Relaxed point defects in SnSi2O6 (C2/c)

Each is one defect in a periodic cell, named by the atoms that it adds and removes. Nearby atoms may have rearranged, and its site needn't be the most stable one. Unless it was free, the lattice is the bulk crystal's, which may come from another functional.

One interstitial Sn atom (O48Si16Sn9, charge +3, atomic moments summing to 0.9 μB), loosely relaxed in r2SCAN:
73
Lattice="-9.7028 0 0.0069 -1.7918 8.9196 5.0463 1.7918 8.9196 -5.0463" pbc="T T T"
O -4.497 8.897 -4.893
O -6.995 8.189 -4.318
Si -1.549 8.175 -3.893
Sn -8.332 9.924 -3.804
Si -5.364 8.205 -3.738
O -5.017 6.66 -3.518
O -0.2 11.052 -3.539
O 0.08 8.165 -3.319
O -2.422 8.907 -2.763
O -0.497 4.597 -2.369
O -5.374 9.03 -2.368
O -0.522 13.377 -2.335
O -3.013 5.076 -1.79
O -7.889 9.46 -1.825
O -3.047 14.009 -1.778
O -7.834 6.611 -1.679
O -2.849 11.231 -1.49
Si -2.448 9.69 -1.353
Sn -4.315 3.479 -1.261
Sn -4.431 12.385 -1.257
Si -7.288 14.148 -1.328
Si -1.497 14.061 -1.28
Si -7.266 5.115 -1.242
Si -1.462 5.214 -1.188
Sn -9.278 8.007 -1.182
Si -6.326 9.652 -1.212
O -5.905 2.327 -1.076
O -1.053 6.744 -0.971
O -5.972 11.189 -0.969
O -0.892 15.557 -0.891
O -0.873 9.58 -0.768
O -5.714 5.081 -0.741
O -5.747 13.985 -0.725
O -3.38 8.936 -0.269
O -8.248 4.495 -0.157
O -8.267 13.594 -0.101
O -6.277 8.786 0.142
O -1.412 4.359 0.177
O -1.443 13.396 0.239
O -3.932 3.834 0.735
O -3.952 12.764 0.734
O -8.772 8.325 0.757
O -8.56 11.113 0.904
O -8.561 2.146 0.991
O -3.725 15.557 0.974
O -3.71 6.61 1.051
Si -3.332 8.163 1.138
Si -8.19 3.682 1.248
Sn -10.11 9.947 1.221
Si -8.091 12.592 1.187
Sn -10.004 15.187 1.216
Si -2.368 3.674 1.29
Sn -5.277 5.425 1.262
Si -7.194 8.163 1.321
Si -2.434 12.609 1.34
Sn -5.268 14.364 1.263
O -6.835 6.614 1.487
O -1.95 11.116 1.532
O -1.748 8.325 1.691
O -6.626 3.839 1.799
O -6.577 12.765 1.783
O -4.231 8.854 2.291
O -9.097 13.323 2.307
O -9.151 4.333 2.38
O -7.134 8.991 2.699
O -9.645 9.592 3.213
O -9.486 6.751 3.468
O -4.571 11.2 3.499
Sn -10.952 8.042 3.634
Si -4.197 9.661 3.679
Si -8.075 9.703 3.802
O -2.629 9.483 4.289
O -5.126 8.967 4.809

O in place of one Si atom (O49Si15Sn8, charge -2), loosely relaxed in r2SCAN:
72
Lattice="-9.7028 0 0.0069 -1.7918 8.9196 5.0463 1.7918 8.9196 -5.0463" pbc="T T T"
O -4.477 8.828 -4.915
O -6.937 8.389 -4.39
Si -1.516 8.136 -3.837
Si -5.414 8.184 -3.74
Sn 1.323 9.871 -3.735
O -0.181 11.144 -3.61
O -4.954 6.671 -3.543
O 0.044 8.273 -3.255
O -2.472 8.89 -2.771
O -5.361 9.068 -2.392
O -7.666 12.755 -2.355
O -0.629 4.39 -2.287
O -0.608 13.406 -2.28
O -7.275 7.023 -2.115
O -3.082 5.069 -1.809
O -7.894 9.534 -1.732
O -3.045 14.048 -1.64
Si -7.25 5.529 -1.459
O -2.796 11.138 -1.405
Sn -9.054 7.636 -1.251
Si -2.393 9.597 -1.319
Sn -4.394 12.327 -1.318
Si -7.356 14.007 -1.314
Sn -4.445 3.538 -1.215
Si -1.509 5.235 -1.223
O -1.175 6.801 -1.238
Si -6.319 9.625 -1.196
Si -1.494 14.116 -1.126
O -5.956 2.296 -0.979
O -1.005 15.628 -0.91
O -0.837 9.434 -0.766
O -5.833 11.083 -0.788
O -5.812 5.129 -0.694
O -5.799 13.927 -0.747
O -8.533 5.699 -0.503
O -3.35 8.85 -0.236
O -8.298 13.532 -0.078
O -6.261 8.697 0.137
O -1.526 4.597 0.248
O -1.426 13.303 0.276
O -3.946 3.854 0.739
O -8.746 8.29 0.731
O -3.954 12.721 0.722
O -8.661 11.138 1.009
O -3.753 15.537 0.983
O -3.847 6.607 1.075
O -8.611 2.261 1.192
Si -3.364 8.117 1.199
Sn -0.424 9.832 1.183
Sn -5.28 14.298 1.22
O -9.02 3.596 1.264
Si -2.394 3.763 1.326
Si -7.198 8.171 1.349
Si -2.409 12.562 1.332
Si -8.25 12.654 1.272
Sn -5.39 5.37 1.367
O -1.964 11.037 1.522
O -6.786 6.703 1.748
O -6.487 3.804 1.845
O -1.786 8.24 1.765
O -6.676 12.774 1.823
O -4.253 8.905 2.304
O -9.167 13.311 2.424
O -7.153 9.11 2.661
O -9.669 9.487 3.207
O -9.563 6.588 3.347
O -4.723 11.186 3.543
Si -4.23 9.677 3.724
Sn -11 7.92 3.756
Si -8.121 9.693 3.819
O -2.666 9.536 4.297
O -5.13 8.92 4.839

O in place of one Si atom (O49Si15Sn8, charge -4), loosely relaxed in r2SCAN:
72
Lattice="-9.7028 0 0.0069 -1.7918 8.9196 5.0463 1.7918 8.9196 -5.0463" pbc="T T T"
O -4.443 8.807 -4.874
O -7.079 7.906 -4.304
O -6.286 10.142 -3.896
Si -1.523 8.225 -3.796
Si -5.555 8.395 -3.706
Sn -8.192 9.873 -3.709
O -0.061 11.07 -3.589
O -4.981 6.796 -3.519
O 0.039 8.322 -3.217
O -2.459 9.025 -2.739
O -7.612 12.847 -2.544
O -0.57 4.537 -2.363
O -0.633 13.341 -2.279
O -5.338 8.768 -2.107
O -2.995 5.072 -1.819
O -7.491 6.891 -1.672
O -7.906 9.496 -1.652
O -3.075 14.068 -1.666
Si -7.207 5.352 -1.359
Si -7.42 13.905 -1.431
O -1.398 6.967 -1.261
Si -2.444 9.672 -1.26
O -2.887 11.197 -1.328
Sn -4.516 12.397 -1.342
Sn -4.292 3.535 -1.25
Si -1.347 5.327 -1.161
Sn -9.228 7.816 -1.207
Si -1.521 14.103 -1.168
Si -6.319 9.585 -1.123
O -5.826 2.28 -1.039
O -1.07 15.626 -1.038
O -5.857 11.07 -0.8
O -5.711 5.076 -0.712
O -0.876 9.548 -0.692
O -5.84 13.931 -0.74
O -9.409 5.817 -0.37
O -8.313 4.847 -0.238
O -3.348 8.897 -0.156
O -8.309 13.565 -0.07
O -1.555 4.439 0.174
O -1.443 13.313 0.236
O -6.285 8.813 0.299
O -3.982 12.801 0.711
O -3.892 3.753 0.754
O -8.79 8.323 0.792
O -8.646 11.147 1.043
O -3.773 15.643 0.966
O -3.823 6.586 1.056
Si -3.34 8.095 1.239
Si -8.206 12.675 1.245
Sn -5.337 14.437 1.235
Si -2.313 3.681 1.345
Sn -5.354 5.303 1.349
Sn -10.149 9.886 1.292
Si -2.448 12.631 1.311
Si -7.241 8.137 1.392
O -6.809 6.633 1.599
O -1.988 11.108 1.568
O -6.459 3.749 1.784
O -1.77 8.257 1.807
O -6.644 12.793 1.812
O -4.236 8.828 2.371
O -9.132 13.328 2.393
O -7.176 8.971 2.762
O -9.553 6.558 3.298
O -9.658 9.513 3.272
O -4.6 11.169 3.47
Sn -10.955 7.832 3.817
Si -4.149 9.664 3.754
Si -8.1 9.689 3.884
O -2.597 9.512 4.32
O -5.105 9.023 4.886

O in place of one Si atom (O49Si15Sn8, charge -1, atomic moments summing to 0.9 μB), loosely relaxed in r2SCAN:
72
Lattice="-9.7028 0 0.0069 -1.7918 8.9196 5.0463 1.7918 8.9196 -5.0463" pbc="T T T"
O -4.477 8.827 -4.924
O -6.941 8.439 -4.379
Si -1.54 8.107 -3.826
Si -5.405 8.198 -3.742
Sn 1.257 9.801 -3.705
O -4.985 6.668 -3.562
O -0.195 11.111 -3.543
O 0.018 8.213 -3.225
O -2.494 8.85 -2.754
O -5.352 9.083 -2.398
O -7.661 12.769 -2.393
O -0.623 4.402 -2.299
O -0.577 13.416 -2.285
O -7.304 7.032 -2.065
O -3.088 5.039 -1.784
O -7.88 9.583 -1.769
O -3.027 14.049 -1.67
Si -7.248 5.514 -1.456
O -2.786 11.139 -1.453
Si -2.399 9.593 -1.322
Sn -4.351 12.35 -1.317
Si -7.349 14.045 -1.272
Sn -4.452 3.52 -1.214
Si -1.513 5.186 -1.201
O -1.203 6.756 -1.155
Sn -9.093 7.581 -1.214
Si -6.314 9.654 -1.216
Si -1.478 14.125 -1.135
O -5.976 2.297 -0.979
O -5.855 11.142 -0.88
O -0.999 15.639 -0.911
O -0.844 9.424 -0.772
O -5.797 13.937 -0.751
O -5.805 5.12 -0.699
O -8.528 5.636 -0.496
O -3.367 8.889 -0.22
O -8.307 13.501 -0.101
O -6.257 8.761 0.135
O -1.473 4.469 0.243
O -1.431 13.307 0.261
O -3.949 3.85 0.749
O -8.74 8.286 0.722
O -3.956 12.718 0.716
O -8.725 2.414 1.024
O -8.653 11.123 1.006
O -3.768 15.51 0.988
O -3.826 6.614 1.058
Si -3.359 8.13 1.199
Sn -0.432 9.832 1.167
Sn -5.294 14.293 1.245
Si -2.408 3.73 1.341
Si -7.187 8.191 1.331
Si -8.251 12.64 1.268
Si -2.404 12.569 1.327
O -8.746 3.693 1.397
Sn -5.374 5.387 1.35
O -1.965 11.043 1.51
O -6.783 6.709 1.703
O -6.486 3.807 1.833
O -1.784 8.249 1.767
O -6.677 12.766 1.813
O -4.248 8.889 2.326
O -9.163 13.322 2.404
O -7.15 9.108 2.657
O -9.67 9.49 3.201
O -9.573 6.598 3.353
O -4.733 11.171 3.563
Si -4.245 9.664 3.741
Sn -11.01 7.945 3.755
Si -8.121 9.69 3.809
O -2.675 9.554 4.333
O -5.134 8.904 4.86

O in place of one Si atom (O49Si15Sn8, charge -3, atomic moments summing to 0.8 μB), loosely relaxed in r2SCAN:
72
Lattice="-9.7028 0 0.0069 -1.7918 8.9196 5.0463 1.7918 8.9196 -5.0463" pbc="T T T"
O -4.462 8.816 -4.88
O -7.09 7.883 -4.32
O -6.335 10.14 -3.917
Si -1.529 8.206 -3.796
Si -5.572 8.408 -3.71
Sn -8.227 9.78 -3.73
O -0.046 11.055 -3.578
O -4.996 6.802 -3.515
O 0.026 8.296 -3.207
O -2.476 8.977 -2.736
O -7.17 13.038 -2.623
O -0.558 4.549 -2.35
O -0.548 13.286 -2.288
O -5.351 8.805 -2.118
O -2.998 5.053 -1.774
O -7.513 6.911 -1.655
O -7.928 9.511 -1.655
O -3.022 13.974 -1.718
Si -7.211 5.365 -1.412
O -2.896 11.168 -1.381
Si -7.224 14.068 -1.365
Sn -4.327 3.52 -1.254
Si -2.462 9.639 -1.265
O -1.407 6.949 -1.209
Sn -9.251 7.812 -1.18
Sn -4.474 12.385 -1.249
Si -1.472 14.052 -1.194
Si -1.33 5.309 -1.122
Si -6.341 9.605 -1.127
O -1.038 15.577 -1.073
O -5.889 2.311 -1.022
O -5.899 11.106 -0.799
O -5.736 5.069 -0.711
O -0.895 9.539 -0.694
O -5.716 14.04 -0.671
O -8.314 4.797 -0.318
O -9.407 5.777 -0.339
O -3.375 8.893 -0.154
O -8.216 13.46 -0.212
O -1.585 4.402 0.198
O -1.419 13.281 0.225
O -6.297 8.817 0.288
O -3.958 12.792 0.748
O -3.977 3.718 0.786
O -8.805 8.33 0.802
O -8.657 11.156 1.033
O -3.737 15.611 0.982
O -3.854 6.567 1.052
Si -3.364 8.077 1.234
Si -8.173 12.67 1.189
Si -2.395 3.626 1.324
Sn -5.416 5.324 1.348
Sn -0.457 9.889 1.277
Si -2.42 12.634 1.331
Sn -5.31 14.468 1.327
Si -7.251 8.171 1.398
O -6.842 6.661 1.644
O -1.988 11.105 1.585
O -1.79 8.243 1.798
O -6.627 12.795 1.793
O -6.662 3.854 1.9
O -9.091 13.423 2.281
O -4.266 8.812 2.363
O -7.191 9.028 2.754
O -9.511 6.627 3.308
O -9.686 9.521 3.266
O -4.634 11.157 3.495
Si -4.187 9.644 3.745
Sn -10.981 7.859 3.8
Si -8.133 9.708 3.886
O -2.633 9.483 4.308
O -5.125 9 4.889

O in place of one Si atom (O49Si15Sn8, charge +1, atomic moments summing to 0.8 μB), loosely relaxed in r2SCAN:
72
Lattice="-9.7028 0 0.0069 -1.7918 8.9196 5.0463 1.7918 8.9196 -5.0463" pbc="T T T"
O -4.469 8.841 -4.883
O -6.962 8.405 -4.347
Si -1.586 8.153 -3.869
Sn 1.251 9.81 -3.775
Si -5.407 8.193 -3.74
O -5.053 6.642 -3.56
O -0.194 11.102 -3.518
O -0.021 8.257 -3.264
O -2.501 8.86 -2.74
O -5.384 9.025 -2.365
O -7.637 12.783 -2.433
O -0.583 4.486 -2.311
O -0.566 13.436 -2.3
O -3.062 5.082 -1.767
O -7.888 9.564 -1.813
O -7.618 6.864 -1.672
O -3.045 14.037 -1.737
O -2.811 11.194 -1.526
Si -7.257 5.315 -1.39
Sn 0.442 7.932 -1.252
Si -2.437 9.653 -1.338
Si -7.343 14.064 -1.268
Sn -4.398 3.499 -1.25
Si -1.487 5.199 -1.181
Si -6.323 9.661 -1.205
Sn -4.351 12.387 -1.231
Si -1.485 14.138 -1.162
O -5.925 2.274 -1.026
O -1.101 6.745 -1.029
O -5.893 11.177 -0.959
O -1.036 15.662 -0.945
O -0.874 9.52 -0.758
O -5.776 13.945 -0.787
O -5.765 5.075 -0.72
O -8.473 5.13 -0.312
O -3.381 8.971 -0.215
O -8.294 13.455 -0.135
O -1.466 4.421 0.23
O -6.295 8.801 0.156
O -1.456 13.321 0.226
O -8.784 8.29 0.729
O -3.959 3.846 0.755
O -3.959 12.751 0.752
O -8.696 2.488 0.977
O -3.757 6.643 0.996
O -8.612 11.083 1.003
O -3.804 15.553 0.955
Si -3.345 8.175 1.184
Sn -0.445 9.879 1.244
Si -8.211 12.604 1.237
Si -2.4 3.721 1.346
Sn -5.287 5.447 1.291
Si -7.223 8.152 1.315
Si -2.392 12.616 1.341
Sn -5.301 14.321 1.276
O -8.551 3.665 1.512
O -1.971 11.086 1.532
O -6.829 6.626 1.573
O -6.38 3.68 1.763
O -1.78 8.299 1.761
O -6.648 12.766 1.791
O -4.263 8.875 2.316
O -9.148 13.307 2.352
O -7.164 8.981 2.692
O -9.666 9.496 3.25
O -9.567 6.608 3.35
O -4.659 11.207 3.521
Sn -11.018 7.939 3.749
Si -4.237 9.682 3.709
Si -8.096 9.66 3.819
O -2.665 9.561 4.303
O -5.155 8.976 4.84

O in place of one Si atom (O49Si15Sn8, charge -5, atomic moments summing to 0.8 μB), loosely relaxed in r2SCAN:
72
Lattice="-9.7028 0 0.0069 -1.7918 8.9196 5.0463 1.7918 8.9196 -5.0463" pbc="T T T"
O -4.515 8.931 -4.767
O -6.954 8.24 -4.236
Si -1.519 8.134 -3.845
Si -5.461 8.156 -3.669
O -4.981 6.652 -3.499
O 0.076 11.299 -3.546
O -0.019 8.171 -3.289
Sn -7.596 11.227 -3.338
O -2.49 8.787 -2.689
O -0.655 4.687 -2.517
O -7.531 13.1 -2.524
O -5.381 8.966 -2.251
O -0.628 13.472 -2.288
O -3.253 5.08 -1.787
O -7.368 6.997 -1.703
O -3.087 14.009 -1.65
O -7.896 9.634 -1.517
Sn -9.115 7.999 -1.405
O -2.929 11.069 -1.426
Sn -4.342 3.523 -1.28
Si -7.266 5.434 -1.338
Si -2.469 9.556 -1.274
Sn -4.462 12.362 -1.278
Si -7.408 14.048 -1.263
Si -6.325 9.563 -1.068
Si -1.533 14.106 -1.129
O -5.851 2.254 -1.018
O 0.007 3.17 -0.984
O -0.727 6.621 -1.001
Si -0.378 4.961 -0.885
O -1.096 15.605 -0.856
O -5.864 11.066 -0.772
O -0.913 9.472 -0.701
O -5.845 13.925 -0.651
O -5.836 5.042 -0.635
O -8.509 5.201 -0.367
O -8.64 2.701 -0.155
O -3.375 8.794 -0.161
O -8.371 13.478 -0.076
O -1.446 13.178 0.183
O -1.452 4.728 0.332
O -6.229 8.719 0.308
O -3.898 3.797 0.746
O -3.974 12.692 0.711
O -8.767 8.295 0.773
O -3.882 15.605 0.82
O -3.904 6.555 1.131
O -8.801 11.129 1.087
Si -2.336 3.842 1.311
Si -3.394 8.055 1.282
Sn -0.504 9.759 1.302
Si -8.294 12.628 1.282
Si -2.428 12.565 1.324
Sn -5.268 14.301 1.346
Sn -5.411 5.254 1.368
Si -7.253 8.098 1.407
O -2.04 11.019 1.499
O -6.855 6.589 1.67
O -1.825 8.183 1.846
O -6.731 12.646 1.76
O -6.533 3.692 1.855
O -4.333 8.812 2.356
O -9.167 13.403 2.4
O -7.194 8.926 2.791
O -9.66 9.46 3.274
O -9.616 6.664 3.533
O -4.663 11.149 3.472
Si -4.176 9.652 3.763
Si -8.127 9.667 3.892
Sn -11.096 7.976 3.982
O -2.653 9.494 4.21
O -5.174 9.038 4.897

O in place of one Sn atom (O49Si16Sn7, charge -2), loosely relaxed in r2SCAN:
72
Lattice="-9.7028 0 0.0069 -1.7918 8.9196 5.0463 1.7918 8.9196 -5.0463" pbc="T T T"
O -4.539 8.836 -4.821
O -7.011 8.162 -4.226
Si -1.533 8.156 -3.896
Si -5.508 8.164 -3.681
O -6.991 11.167 -3.71
O -5.006 6.654 -3.389
O -0.031 8.135 -3.358
O 0.258 11.326 -3.356
O -2.49 8.867 -2.769
O -0.569 4.489 -2.323
O -5.412 9.018 -2.303
O -0.595 13.465 -2.288
O -3.05 5.074 -1.78
O -3.099 13.947 -1.779
O -7.941 9.583 -1.613
Sn 0.518 8.055 -1.465
O -2.923 11.147 -1.533
O -7.715 6.69 -1.45
Sn -4.379 3.44 -1.265
Si -7.312 5.175 -1.305
Si -2.469 9.616 -1.343
Si -7.362 14.206 -1.268
Si -1.476 5.287 -1.242
Si -6.411 9.645 -1.179
Sn -4.44 12.362 -1.214
Si -1.548 14.155 -1.171
O -1.022 6.79 -1.076
O -5.891 2.207 -0.984
O -1.164 15.674 -1.015
O -5.951 11.174 -0.895
O -0.919 9.544 -0.759
O -5.75 4.985 -0.7
O -5.791 13.997 -0.721
O -8.257 4.415 -0.212
O -3.386 8.895 -0.221
O -8.262 13.408 -0.18
O -1.435 4.559 0.2
O -6.265 8.798 0.219
O -1.488 13.333 0.208
O -0.423 2.084 0.746
O -8.816 8.251 0.713
O -3.873 3.775 0.757
O -3.968 12.751 0.758
O -3.85 15.571 0.88
O -3.753 6.571 0.975
O -8.662 11.075 1.042
Si -3.355 8.119 1.199
Si -8.221 12.589 1.212
Si -8.258 3.816 1.268
Si -2.3 3.839 1.328
Sn -5.297 5.393 1.275
Si -7.265 8.123 1.292
Sn -0.461 9.777 1.255
Si -2.4 12.598 1.329
Sn -5.324 14.356 1.276
O -6.85 6.578 1.514
O -1.952 11.085 1.476
O -6.694 3.805 1.818
O -1.809 8.243 1.788
O -6.658 12.749 1.794
O -4.403 8.77 2.249
O -9.181 4.597 2.315
O -9.141 13.302 2.342
O -7.238 8.886 2.722
O -9.701 9.544 3.277
O -4.68 11.156 3.419
O -9.616 6.787 3.607
Si -4.242 9.614 3.642
Si -8.146 9.601 3.855
Sn -1.438 8.057 3.969
O -2.697 9.571 4.011
O -5.197 9.003 4.81

O in place of one Sn atom (O49Si16Sn7, charge -4), loosely relaxed in r2SCAN:
72
Lattice="-9.7028 0 0.0069 -1.7918 8.9196 5.0463 1.7918 8.9196 -5.0463" pbc="T T T"
O -4.505 8.848 -4.827
O -6.956 8.014 -4.252
Si -1.527 8.167 -3.877
O 0.161 11.036 -3.816
Si -5.478 8.186 -3.678
O -4.92 6.692 -3.378
O -0.045 8.082 -3.3
O -1.103 11.055 -2.892
O -2.526 8.743 -2.704
O -0.542 4.505 -2.363
O -0.484 13.505 -2.391
O -5.423 8.976 -2.268
O -2.999 5.094 -1.823
O -3.008 13.96 -1.809
O -7.956 9.6 -1.61
O -7.685 6.73 -1.466
O -2.989 11.135 -1.468
Sn -9.176 8.046 -1.412
Si -2.437 9.64 -1.358
Si -7.34 14.114 -1.396
Sn -4.351 3.506 -1.285
Si -7.297 5.206 -1.311
Sn -4.441 12.428 -1.289
Si -1.436 5.206 -1.181
Si -6.419 9.702 -1.209
Si -1.444 14.122 -1.247
O -5.87 2.273 -1.008
O -0.933 6.697 -0.964
O -1.093 15.647 -1.014
O -5.941 11.222 -0.934
O -5.724 5.075 -0.765
O -5.773 14.021 -0.761
O -0.912 9.491 -0.713
O -8.207 4.473 -0.204
O -3.354 8.948 -0.192
O -8.228 13.398 -0.224
O -1.494 4.383 0.185
O -6.254 8.917 0.236
O -1.427 13.297 0.151
O -3.929 3.909 0.665
O -8.775 8.292 0.743
O -3.933 12.785 0.708
O -3.826 15.598 0.788
O -8.281 2.037 0.994
O -3.759 6.655 0.972
O -8.655 11.111 1.054
Si -8.141 3.556 1.162
Sn -5.269 5.436 1.239
Si -3.338 8.182 1.221
Si -8.199 12.628 1.191
Sn -5.278 14.378 1.235
Si -7.218 8.208 1.316
Sn -10.142 9.797 1.277
Si -2.369 12.62 1.286
Si -2.393 3.577 1.352
O -6.764 6.687 1.54
O -1.931 11.104 1.477
O -6.579 3.917 1.784
O -1.785 8.28 1.806
O -6.633 12.776 1.764
O -9.068 4.338 2.291
O -4.334 8.835 2.316
O -9.116 13.365 2.304
O -7.208 8.97 2.744
O -9.669 9.536 3.272
O -9.629 6.689 3.446
O -4.668 11.187 3.407
Si -4.164 9.682 3.724
Si -8.135 9.671 3.883
Sn -11.092 8.044 3.956
O -2.622 9.593 4.106
O -5.155 9.053 4.856

O in place of one Sn atom (O49Si16Sn7, charge -1, atomic moments summing to 0.9 μB), loosely relaxed in r2SCAN:
72
Lattice="-9.7028 0 0.0069 -1.7918 8.9196 5.0463 1.7918 8.9196 -5.0463" pbc="T T T"
O -4.527 8.831 -4.816
O -7.004 8.17 -4.254
Si -1.549 8.152 -3.865
Si -5.499 8.152 -3.686
O 0.294 11.32 -3.561
O -5.022 6.633 -3.42
O -0.033 8.177 -3.356
O -2.509 8.849 -2.739
O -0.58 4.499 -2.297
O -5.422 8.999 -2.305
O -0.585 13.37 -2.258
O -3.065 5.096 -1.781
O -3.091 13.926 -1.78
O -7.935 9.595 -1.614
O -7.72 6.706 -1.456
Sn 0.518 8.072 -1.458
O -2.913 11.141 -1.52
Sn -4.396 3.464 -1.269
Si -7.312 5.193 -1.314
Si -2.473 9.609 -1.321
Si -7.346 14.138 -1.28
Si -1.496 5.331 -1.25
Si -6.405 9.625 -1.164
Sn -4.431 12.345 -1.205
Si -1.541 14.121 -1.165
O -1.044 6.836 -1.102
O -5.885 2.205 -0.985
O -1.134 15.644 -1.047
O -5.949 11.159 -0.918
O -5.755 5.003 -0.694
O -0.92 9.556 -0.743
O -5.775 13.965 -0.735
O -8.258 4.43 -0.217
O -3.386 8.901 -0.186
O -8.259 13.387 -0.178
O -1.466 4.663 0.227
O -6.258 8.778 0.234
O -1.489 13.33 0.229
O -0.449 2.339 0.488
O -8.824 8.254 0.718
O -3.895 3.792 0.757
O -3.967 12.739 0.775
O -3.84 15.566 0.888
O -3.774 6.593 1.045
O -8.873 2.202 1.108
O -8.642 11.066 1.066
Si -8.235 3.791 1.239
Si -3.357 8.137 1.234
Si -8.215 12.585 1.221
Si -2.337 3.886 1.302
Sn -5.316 5.396 1.285
Si -7.279 8.111 1.301
Sn -0.449 9.795 1.261
Sn -5.321 14.349 1.264
Si -2.4 12.602 1.356
O -6.882 6.559 1.528
O -1.946 11.089 1.533
O -6.692 3.747 1.799
O -1.814 8.268 1.837
O -6.647 12.738 1.794
O -9.185 4.46 2.33
O -4.352 8.844 2.309
O -9.134 13.308 2.342
O -7.225 8.878 2.728
O -9.697 9.519 3.287
O -9.584 6.72 3.545
O -4.632 11.212 3.533
Si -4.269 9.655 3.714
Sn -11.081 7.98 3.945
Si -8.134 9.596 3.859
O -2.687 9.547 4.101
O -5.22 9.02 4.849

O in place of one Sn atom (O49Si16Sn7, charge -3, atomic moments summing to 0.9 μB), loosely relaxed in r2SCAN:
72
Lattice="-9.7028 0 0.0069 -1.7918 8.9196 5.0463 1.7918 8.9196 -5.0463" pbc="T T T"
O -4.543 8.815 -4.826
O -6.995 8.058 -4.244
Si -1.533 8.143 -3.887
Si -5.505 8.134 -3.681
O -0.263 11.048 -3.606
O -4.98 6.641 -3.37
O -0.038 8.045 -3.341
O -2.488 8.841 -2.746
O -0.597 4.466 -2.297
O -5.425 8.981 -2.298
O -0.607 13.367 -2.293
O -3.054 5.078 -1.768
O -3.092 13.968 -1.767
O -7.946 9.608 -1.636
O -7.686 6.761 -1.466
Sn 0.506 8.073 -1.453
O -2.938 11.158 -1.549
Si -7.305 5.24 -1.297
Si -2.471 9.637 -1.347
Sn -4.445 12.404 -1.261
Si -7.366 14.152 -1.292
Sn -4.4 3.464 -1.232
Si -1.486 5.245 -1.172
Si -6.416 9.66 -1.195
Si -1.523 14.107 -1.193
O -1.125 15.626 -1.051
O -5.925 2.236 -0.954
O -0.979 6.738 -0.999
O -5.934 11.182 -0.941
O -5.746 5.06 -0.728
O -0.926 9.546 -0.747
O -5.801 13.997 -0.706
O -8.229 4.539 -0.172
O -3.388 8.937 -0.208
O -8.274 13.439 -0.147
O -1.53 4.489 0.246
O -6.268 8.856 0.227
O -1.497 13.333 0.224
O -9.568 2.545 0.621
O -8.809 8.294 0.719
O -3.977 12.738 0.748
O -3.999 3.847 0.756
O -3.865 15.564 0.883
O -3.803 6.635 0.988
O -8.288 2.023 1.088
O -8.693 11.108 1.06
Si -8.296 3.699 1.207
Si -3.373 8.165 1.217
Si -8.242 12.619 1.239
Si -2.413 3.653 1.335
Sn -5.325 5.423 1.278
Si -7.26 8.18 1.306
Sn -0.472 9.79 1.265
Si -2.417 12.603 1.34
Sn -5.314 14.331 1.287
O -1.967 11.087 1.489
O -6.837 6.652 1.552
O -6.697 3.895 1.81
O -1.817 8.267 1.792
O -6.675 12.744 1.816
O -4.37 8.849 2.286
O -9.157 4.383 2.388
O -9.161 13.338 2.362
O -7.239 8.961 2.724
O -9.706 9.534 3.283
O -9.627 6.726 3.507
O -4.705 11.171 3.453
Si -4.214 9.651 3.719
Si -8.159 9.628 3.875
Sn -1.431 8.028 3.95
O -2.68 9.55 4.118
O -5.207 8.962 4.81

O in place of one Sn atom (O49Si16Sn7, charge +1, atomic moments summing to 2.6 μB), loosely relaxed in r2SCAN:
72
Lattice="-9.7028 0 0.0069 -1.7918 8.9196 5.0463 1.7918 8.9196 -5.0463" pbc="T T T"
O -4.52 8.85 -4.821
O -6.983 8.051 -4.284
Si -1.559 8.145 -3.864
O 1.335 10.634 -3.799
Si -5.447 8.146 -3.699
O -4.977 6.639 -3.408
O -0.025 8.075 -3.286
O 0.193 11.294 -3.337
O -2.499 8.842 -2.744
O -0.543 4.498 -2.36
O -5.483 9.023 -2.349
O -0.544 13.489 -2.303
O -3.037 5.057 -1.781
O -3.08 13.935 -1.806
O -7.955 9.579 -1.599
O -7.657 6.752 -1.505
O -2.893 11.15 -1.55
Sn -4.39 3.444 -1.26
Si -7.278 5.222 -1.331
Si -1.465 5.225 -1.261
Sn -9.204 7.989 -1.326
Si -2.464 9.621 -1.332
Sn -4.417 12.36 -1.256
Si -7.342 14.145 -1.252
Si -1.534 14.148 -1.184
O -1.035 6.743 -1.054
Si -6.375 9.65 -1.149
O -5.912 2.229 -0.98
O -5.961 11.187 -0.965
O -1.153 15.679 -1.013
O -0.905 9.516 -0.752
O -5.732 5.012 -0.707
O -5.771 13.975 -0.735
O -8.27 4.56 -0.214
O -3.401 8.914 -0.219
O -8.265 13.418 -0.155
O -1.364 4.462 0.172
O -6.265 8.816 0.235
O -1.464 13.304 0.179
O -8.802 8.262 0.735
O -3.952 12.731 0.732
O -3.863 3.789 0.754
O -8.972 2.351 0.868
O -3.823 15.557 0.893
O -3.748 6.589 1.006
O -8.624 11.066 1.025
Si -8.282 3.9 1.227
Si -3.355 8.137 1.194
Si -8.21 12.59 1.229
Si -2.318 3.9 1.307
Sn -5.301 5.409 1.267
Si -7.249 8.129 1.331
Sn -0.445 9.825 1.256
Si -2.384 12.592 1.302
Sn -5.295 14.294 1.263
O -6.86 6.581 1.527
O -1.964 11.07 1.505
O -6.738 3.787 1.778
O -1.801 8.266 1.787
O -6.642 12.734 1.798
O -4.332 8.83 2.293
O -9.238 4.473 2.356
O -9.134 13.298 2.352
O -7.203 8.905 2.744
O -9.696 9.515 3.276
O -4.633 11.194 3.507
O -9.563 6.747 3.593
Si -4.232 9.653 3.685
Sn -1.399 7.993 3.839
Si -8.136 9.62 3.855
O -2.648 9.582 4.129
O -5.13 9.021 4.873
